Relaxed structures: Pm-3m CoAl(110) on P4/mmm MnIr(110)

4 cells of CoAl(110) on 3 of MnIr(110), with [1-10] along [1-10]; the film is strained by −3.1% and −4.2% in the plane and +1.5% along its normal. The learned potential PET-MAD placed the film on the substrate, for up to three pairs of terminations. DFT then relaxed up to 6 Å on each side of the interface, with the rest of the substrate held and the rest of the film rigid, and the same atoms of each slab alone.

The interface (24 Al, 24 Co, 18 Ir and 18 Mn atoms), relaxed in r2SCAN+rVV10:
84
Lattice="0 3.8584 0 -10.7946 0 0 0 0 35.84" pbc="T T F"
Ir -8.995 0 6.919
Ir -5.397 0 6.919
Ir -1.799 0 6.919
Mn -7.196 1.929 6.919
Mn -3.598 1.929 6.919
Mn 0 1.929 6.919
Mn -7.196 0 8.848
Mn -3.598 0 8.848
Mn 0 0 8.848
Ir -8.995 1.929 8.848
Ir -5.397 1.929 8.848
Ir -1.799 1.929 8.848
Ir -8.995 0 10.778
Ir -5.397 0 10.778
Ir -1.799 0 10.778
Mn -7.196 1.929 10.778
Mn -3.598 1.929 10.778
Mn 0 1.929 10.778
Mn -7.216 0 12.7
Mn -3.579 0 12.699
Mn 0.001 0 12.734
Ir -9.016 1.929 12.716
Ir -5.398 1.929 12.67
Ir -1.778 1.929 12.715
Ir -5.397 0 14.587
Mn -7.19 1.929 14.577
Mn -3.604 1.929 14.574
Ir -8.995 0 14.687
Ir -1.801 0 14.684
Mn 0 1.929 14.733
Mn -7.109 0 16.531
Mn -3.683 0 16.53
Ir -5.395 1.929 16.514
Ir -8.839 1.929 16.604
Ir -1.957 1.929 16.602
Mn -0.004 3.858 16.652
Co -5.391 0 18.566
Al -6.832 1.929 18.568
Al -3.949 1.929 18.566
Co -8.22 0 18.716
Co -2.56 0 18.71
Al -9.505 1.93 18.898
Al -1.271 1.93 18.891
Co -10.784 0.001 18.988
Al -6.729 0 20.661
Al -4.05 0 20.659
Co -5.389 1.929 20.689
Co -8.068 1.929 20.789
Co -2.71 1.929 20.786
Al -9.421 0 20.87
Al -1.358 0 20.867
Co -10.787 1.93 20.911
Co -8.057 0 22.811
Co -5.389 0 22.764
Co -2.721 0 22.81
Al -9.422 1.929 22.848
Al -6.719 1.929 22.786
Al -4.059 1.929 22.785
Al -1.357 1.929 22.848
Co -10.787 0 22.86
Co -10.786 1.93 24.838
Co -8.088 1.93 24.838
Co -5.389 1.93 24.838
Co -2.69 1.93 24.838
Al -9.438 0 24.855
Al -6.739 0 24.855
Al -4.041 0 24.855
Al -1.342 0 24.855
Co -10.787 0 26.833
Co -8.088 0 26.833
Co -5.39 0 26.833
Co -2.691 0 26.833
Al -9.438 1.929 26.867
Al -6.739 1.929 26.867
Al -4.04 1.929 26.867
Al -1.342 1.929 26.867
Co -10.786 1.933 28.787
Co -8.087 1.933 28.787
Co -5.388 1.933 28.787
Co -2.69 1.933 28.787
Al -9.437 0.006 28.995
Al -6.738 0.006 28.995
Al -4.039 0.006 28.995
Al -1.341 0.006 28.995

The strained slab of Pm-3m CoAl(110) alone (24 Al and 24 Co atoms), relaxed in r2SCAN+rVV10:
48
Lattice="0 3.8584 0 -10.7946 0 0 0 0 24" pbc="T T F"
Al -9.437 1.931 6.753
Al -6.739 1.931 6.753
Al -4.04 1.931 6.753
Al -1.341 1.931 6.753
Co -10.787 0.001 7.021
Co -8.088 0.001 7.021
Co -5.389 0.001 7.021
Co -2.691 0.001 7.021
Al -9.437 0.001 8.944
Al -6.739 0.001 8.944
Al -4.04 0.001 8.944
Al -1.341 0.001 8.944
Co -10.787 1.93 8.957
Co -8.088 1.93 8.957
Co -5.389 1.93 8.957
Co -2.691 1.93 8.957
Co -10.787 0.001 10.983
Co -8.088 0.001 10.983
Co -5.389 0.001 10.983
Co -2.691 0.001 10.983
Al -9.437 1.93 10.963
Al -6.739 1.93 10.963
Al -4.04 1.93 10.963
Al -1.341 1.93 10.963
Al -9.438 0.001 13.014
Al -6.739 0.001 13.014
Al -4.041 0.001 13.014
Al -1.342 0.001 13.014
Co -10.786 1.931 12.997
Co -8.088 1.931 12.997
Co -5.389 1.931 12.997
Co -2.69 1.931 12.997
Co -10.787 0.001 14.991
Co -8.088 0.001 14.991
Co -5.39 0.001 14.991
Co -2.691 0.001 14.991
Al -9.438 1.93 15.026
Al -6.739 1.93 15.026
Al -4.04 1.93 15.026
Al -1.342 1.93 15.026
Co -10.786 1.934 16.945
Co -8.087 1.934 16.945
Co -5.388 1.934 16.945
Co -2.69 1.934 16.945
Al -9.437 0.006 17.154
Al -6.738 0.006 17.154
Al -4.039 0.006 17.154
Al -1.341 0.006 17.154
